Relaxed surfaces of RaAg2GeSe4 (I-42m)

Miller indices refer to the conventional cell with roughly a = 7.2 Å, c = 8.7 Å. A slab's termination, or an adsorbate's site, needn't be the most stable one. Unless it was free, the lattice is the bulk crystal's, which may come from another functional.

A (001) slab (6 Ag, 3 Ge, 3 Ra and 12 Se atoms), relaxed in r2SCAN:
24
Lattice="7.1647 0 0 0 7.1647 0 0 0 28.898" pbc="T T F"
Se 1.31 1.466 8.719
Se 5.854 5.699 8.719
Ag 0 3.582 8.966
Ge 0 0 10.022
Ra 3.582 3.582 10.242
Se 5.786 1.329 11.455
Se 1.379 5.836 11.455
Ag 0 3.582 11.992
Ag 3.582 0 12.402
Se 2.207 2.22 13.092
Se 4.958 4.945 13.092
Ra 0 0 14.449
Ge 3.582 3.582 14.449
Se 4.958 2.22 15.806
Se 2.207 4.945 15.806
Ag 3.582 0 16.496
Ag 0 3.582 16.906
Se 1.379 1.329 17.443
Se 5.786 5.836 17.443
Ra 3.582 3.582 18.656
Ge 0 0 18.876
Ag 0 3.582 19.932
Se 5.854 1.466 20.179
Se 1.31 5.699 20.179

A (001) slab with Ag8Ge2Se8 beyond the crystal's formula (16 Ag, 6 Ge, 4 Ra and 24 Se atoms), relaxed in r2SCAN:
50
Lattice="7.1647 0 0 0 14.3294 0 0 0 28.898" pbc="T T F"
Se 5.837 1.468 8.678
Se 1.327 5.697 8.678
Se 5.814 8.612 8.778
Se 1.351 12.882 8.778
Ag 0 3.582 8.9
Ag 0 10.747 9.099
Ge 7.106 0.008 10.028
Ge 0.059 7.157 10.028
Ra 3.582 3.582 10.244
Ag 3.902 8.844 10.465
Ag 3.263 12.651 10.465
Se 1.47 8.554 11.391
Se 5.695 12.94 11.391
Se 1.323 1.329 11.484
Se 5.842 5.835 11.484
Ag 0 3.582 11.89
Ag 0 10.747 11.979
Ag 3.534 0.038 12.831
Ag 3.631 7.127 12.831
Se 4.953 2.216 13.099
Se 2.212 4.949 13.099
Se 4.98 9.39 13.111
Se 2.185 12.104 13.111
Ge 3.582 3.582 14.449
Ra 0 7.19 14.449
Ge 3.582 10.747 14.449
Ra 0 14.304 14.449
Se 2.212 2.216 15.799
Se 4.953 4.949 15.799
Se 2.185 9.39 15.787
Se 4.98 12.104 15.787
Ag 3.631 0.038 16.067
Ag 3.534 7.127 16.067
Ag 0 10.747 16.919
Ag 0 3.582 17.008
Se 5.842 1.329 17.414
Se 1.323 5.835 17.414
Se 5.695 8.554 17.507
Se 1.47 12.94 17.507
Ag 3.263 8.844 18.433
Ag 3.902 12.651 18.433
Ra 3.582 3.582 18.654
Ge 0.059 0.008 18.87
Ge 7.106 7.157 18.87
Ag 0 10.747 19.799
Ag 0 3.582 19.998
Se 1.351 8.612 20.12
Se 5.814 12.882 20.12
Se 1.327 1.468 20.22
Se 5.837 5.697 20.22

A (001) slab with GeRaSe4 beyond the crystal's formula (10 Ag, 6 Ge, 6 Ra and 24 Se atoms), relaxed in r2SCAN:
46
Lattice="7.1647 0 0 0 14.3294 0 0 0 28.898" pbc="T T F"
Se 5.68 1.328 8.683
Se 1.485 13.002 8.683
Ag 3.582 0 9.036
Se 0.874 5.354 9.201
Se 6.291 8.975 9.201
Ge 0 0 9.936
Ra 3.733 3.744 10.202
Ra 3.431 10.586 10.202
Ge 0 7.165 10.381
Se 1.36 1.416 11.323
Se 5.805 12.913 11.323
Ag 0.232 3.809 11.411
Ag 6.932 10.521 11.411
Se 5.735 5.905 11.855
Se 1.43 8.425 11.855
Ag 3.582 0 12.313
Ag 3.582 7.165 12.776
Se 4.928 2.247 12.988
Se 2.237 12.083 12.988
Se 2.209 4.966 13.146
Se 4.955 9.363 13.146
Ra 0 0 14.184
Ge 3.623 3.582 14.449
Ge 3.541 10.747 14.449
Ra 0 7.165 14.714
Se 2.209 2.198 15.752
Se 4.955 12.131 15.752
Se 4.928 4.918 15.91
Se 2.237 9.411 15.91
Ag 3.582 0 16.122
Ag 3.582 7.165 16.585
Se 5.735 1.26 17.043
Se 1.43 13.069 17.043
Ag 0.232 3.356 17.487
Ag 6.932 10.974 17.487
Se 1.36 5.748 17.575
Se 5.805 8.581 17.575
Ge 0 0 18.517
Ra 3.733 3.421 18.696
Ra 3.431 10.908 18.696
Ge 0 7.165 18.962
Se 0.874 1.811 19.697
Se 6.291 12.519 19.697
Ag 3.582 7.165 19.862
Se 5.68 5.837 20.215
Se 1.485 8.493 20.215

A (001) slab with Ge2Ra2Se10 beyond the crystal's formula (8 Ag, 6 Ge, 6 Ra and 26 Se atoms), relaxed in r2SCAN:
46
Lattice="7.1647 0 0 0 14.3294 0 0 0 30.5052" pbc="T T F"
Se 3.068 7.074 8.749
Se 5.185 2.294 9.392
Se 4.33 8.831 9.75
Se 2.307 5.163 9.945
Se 0.975 11.012 10.022
Ge 3.958 3.525 10.832
Ra 7.102 14.263 10.924
Ra 0.068 7.413 11.103
Ge 2.948 10.39 11.089
Se 4.55 12.005 11.839
Se 2.316 2.218 12.05
Se 5.15 4.917 12.328
Ag 6.969 10.876 12.619
Ag 0.132 3.467 12.824
Se 2.2 9.174 12.916
Ag 3.422 14.214 12.986
Se 5.719 1.199 13.731
Ag 3.724 6.971 13.666
Se 1.403 5.727 13.892
Se 1.238 12.89 13.926
Se 5.814 8.548 13.968
Ra 3.656 3.459 15.149
Ge 7.074 0 15.253
Ge 0.101 7.165 15.253
Ra 3.656 10.87 15.356
Se 5.814 5.781 16.537
Se 1.238 1.439 16.58
Se 1.403 8.603 16.613
Ag 3.724 7.358 16.839
Se 5.719 13.13 16.774
Ag 3.422 0.116 17.519
Se 2.2 5.156 17.589
Ag 0.132 10.862 17.681
Ag 6.969 3.453 17.886
Se 5.15 9.413 18.177
Se 2.316 12.111 18.455
Se 4.55 2.324 18.667
Ge 2.948 3.94 19.416
Ra 0.068 6.917 19.402
Ra 7.102 0.067 19.582
Ge 3.958 10.805 19.673
Se 0.975 3.317 20.484
Se 2.307 9.167 20.561
Se 4.33 5.498 20.755
Se 5.185 12.035 21.113
Se 3.068 7.255 21.756
